Relaxed structures: F-43m BAs(110) on Pnma GdScO3(001)

3 cells of BAs(110) on 1 of GdScO3(001), with [1-1-2] along [100]; the film is strained by −2.0% and −4.5% in the plane and +1.1% along its normal. The learned potential PET-MAD placed the film on the substrate, for up to three pairs of terminations. DFT then relaxed up to 6 Å on each side of the interface, with the rest of the substrate held and the rest of the film rigid, and the same atoms of each slab alone.

The interface (42 As, 42 B, 14 Gd, 42 O and 14 Sc atoms), relaxed in r2SCAN+rVV10:
154
Lattice="5.7402 0 0 0 7.9097 0 0 0 56" pbc="T T F"
O 2.095 0.186 7.115
O 2.091 3.765 7.109
O 0.332 5.931 7.37
Gd 3.09 1.98 7.841
Sc 0.225 3.996 7.885
Gd 2.606 5.934 7.889
Sc 0.225 7.867 7.891
O 5.368 1.976 8.161
O 4.079 4.5 8.954
O 4.083 7.359 8.956
O 1.089 4.39 9.643
O 1.095 7.461 9.641
O 2.531 1.977 9.911
Gd 5.375 5.927 10.422
Sc 2.909 3.97 10.584
Sc 2.911 7.892 10.585
Gd 0.374 1.979 10.697
O 3.208 5.932 11.289
O 4.622 0.579 11.627
O 4.623 3.38 11.626
O 1.757 0.512 12.242
O 1.757 3.443 12.242
O 0.299 5.932 12.602
Gd 3.228 1.977 13.183
Sc 0 0 13.282
Sc 0 3.955 13.282
Gd 2.512 5.932 13.382
O 5.441 1.977 13.963
O 3.983 4.467 14.323
O 3.983 7.398 14.323
O 1.113 4.467 14.967
O 1.113 7.398 14.967
O 2.571 1.977 15.328
Gd 5.382 5.932 15.909
Sc 2.87 0 16.008
Sc 2.87 3.955 16.008
Gd 0.358 1.977 16.108
O 3.169 5.932 16.688
O 4.627 0.512 17.049
O 4.627 3.443 17.049
O 1.757 0.512 17.693
O 1.757 3.443 17.693
O 0.299 5.932 18.054
Gd 3.228 1.977 18.634
Sc 0 0 18.734
Sc 0 3.955 18.734
Gd 2.512 5.932 18.833
O 5.441 1.977 19.414
O 3.983 4.467 19.775
O 3.983 7.398 19.775
O 1.114 4.465 20.401
O 1.103 7.409 20.416
O 2.579 1.983 20.774
Gd 5.368 5.925 21.34
Sc 2.851 3.946 21.421
Sc 2.856 7.901 21.481
Gd 0.347 1.934 21.571
O 3.148 5.921 22.089
O 4.609 3.418 22.511
O 4.578 0.504 22.632
O 1.679 0.638 23.032
O 1.747 3.5 23.161
O 0.259 5.878 23.465
Gd 3.258 2.009 24.009
Sc 5.684 3.941 24.185
Gd 2.497 5.669 24.257
Sc 0.111 7.839 24.262
O 5.524 1.904 25.041
O 3.841 4.171 25.172
O 1.511 7.188 25.464
B 0.378 2.257 26.386
B 4.325 4.814 26.421
As 4.243 6.912 26.407
As 2.344 1.654 26.606
As 0.623 4.332 26.574
B 2.285 7.553 26.613
As 5.189 1.619 28.169
As 3.372 4.258 28.233
B 5.187 7.511 28.199
B 3.277 2.267 28.286
B 1.447 4.894 28.316
As 1.38 6.892 28.304
B 0.413 2.233 29.919
B 4.279 4.896 29.946
As 4.257 6.896 29.934
As 2.343 1.621 29.968
As 0.45 4.233 29.964
B 2.334 7.533 29.976
As 5.222 1.614 31.655
B 3.297 2.247 31.656
As 3.309 4.251 31.655
B 1.383 4.883 31.656
As 1.396 6.887 31.655
B 5.21 7.52 31.656
As 2.352 1.614 33.364
B 0.427 2.247 33.365
As 0.439 4.251 33.364
B 4.253 4.883 33.365
As 4.266 6.887 33.364
B 2.34 7.52 33.365
As 5.222 1.614 35.073
B 3.297 2.247 35.074
As 3.309 4.251 35.073
B 1.383 4.883 35.074
As 1.396 6.887 35.073
B 5.21 7.52 35.074
As 2.352 1.614 36.782
B 0.427 2.247 36.782
As 0.439 4.251 36.782
B 4.253 4.883 36.782
As 4.266 6.887 36.782
B 2.34 7.52 36.782
As 5.222 1.614 38.49
B 3.297 2.247 38.491
As 3.309 4.251 38.49
B 1.383 4.883 38.491
As 1.396 6.887 38.49
B 5.21 7.52 38.491
As 2.352 1.614 40.199
B 0.427 2.247 40.2
As 0.439 4.251 40.199
B 4.253 4.883 40.2
As 4.266 6.887 40.199
B 2.34 7.52 40.2
As 5.222 1.614 41.908
B 3.297 2.247 41.909
As 3.309 4.251 41.908
B 1.383 4.883 41.909
As 1.396 6.887 41.908
B 5.21 7.52 41.909
As 2.352 1.614 43.617
B 0.427 2.247 43.618
As 0.439 4.251 43.617
B 4.253 4.883 43.618
As 4.266 6.887 43.617
B 2.34 7.52 43.618
As 5.223 1.621 45.331
B 3.295 2.249 45.304
As 3.31 4.257 45.331
B 1.382 4.886 45.304
As 1.396 6.894 45.331
B 5.208 7.523 45.304
As 2.348 1.619 47.027
As 0.434 4.255 47.027
As 4.261 6.892 47.027
B 0.43 2.251 47.06
B 4.256 4.888 47.06
B 2.343 7.524 47.06
B 3.533 2.442 48.386
B 1.619 5.078 48.386
B 5.446 7.715 48.386
As 5.306 1.707 48.958
As 3.393 4.344 48.958
As 1.48 6.981 48.958

The strained slab of F-43m BAs(110) alone (42 As and 42 B atoms), relaxed in r2SCAN+rVV10:
84
Lattice="5.7402 0 0 0 7.9097 0 0 0 35.84" pbc="T T F"
As 2.432 1.704 6.584
As 0.519 4.341 6.584
As 4.346 6.977 6.583
B 0.654 2.439 7.158
B 4.48 5.076 7.158
B 2.567 7.712 7.158
As 5.206 1.6 8.521
B 3.288 2.231 8.498
As 3.293 4.236 8.521
B 1.374 4.868 8.498
As 1.38 6.873 8.521
B 5.201 7.504 8.498
As 2.342 1.6 10.216
B 0.417 2.234 10.246
As 0.428 4.236 10.216
B 4.244 4.871 10.247
As 4.255 6.873 10.216
B 2.33 7.507 10.246
As 5.207 1.596 11.936
B 3.281 2.229 11.937
As 3.293 4.233 11.936
B 1.368 4.865 11.937
As 1.38 6.869 11.936
B 5.194 7.502 11.937
As 2.337 1.596 13.645
B 0.411 2.229 13.646
As 0.423 4.233 13.645
B 4.238 4.865 13.646
As 4.25 6.869 13.645
B 2.324 7.502 13.646
As 5.207 1.596 15.354
B 3.281 2.229 15.355
As 3.293 4.233 15.354
B 1.368 4.865 15.355
As 1.38 6.869 15.354
B 5.194 7.502 15.355
As 2.337 1.596 17.062
B 0.411 2.229 17.063
As 0.423 4.233 17.062
B 4.238 4.865 17.063
As 4.25 6.869 17.062
B 2.324 7.502 17.063
As 5.207 1.596 18.771
B 3.281 2.229 18.772
As 3.293 4.233 18.771
B 1.368 4.865 18.772
As 1.38 6.869 18.771
B 5.194 7.502 18.772
As 2.337 1.596 20.48
B 0.411 2.229 20.481
As 0.423 4.233 20.48
B 4.238 4.865 20.481
As 4.25 6.869 20.48
B 2.324 7.502 20.481
As 5.207 1.596 22.189
B 3.281 2.229 22.19
As 3.293 4.233 22.189
B 1.368 4.865 22.19
As 1.38 6.869 22.189
B 5.194 7.502 22.19
As 2.337 1.596 23.897
B 0.411 2.229 23.898
As 0.423 4.233 23.897
B 4.238 4.865 23.898
As 4.25 6.869 23.897
B 2.324 7.502 23.898
As 5.207 1.603 25.612
B 3.279 2.232 25.585
As 3.294 4.239 25.612
B 1.366 4.868 25.585
As 1.381 6.876 25.612
B 5.193 7.505 25.585
As 2.332 1.601 27.308
B 0.414 2.233 27.341
As 0.418 4.237 27.308
B 4.241 4.87 27.341
As 4.245 6.874 27.308
B 2.327 7.506 27.341
B 3.517 2.424 28.667
B 1.604 5.06 28.667
B 5.43 7.697 28.667
As 5.291 1.689 29.238
As 3.377 4.326 29.238
As 1.464 6.963 29.238
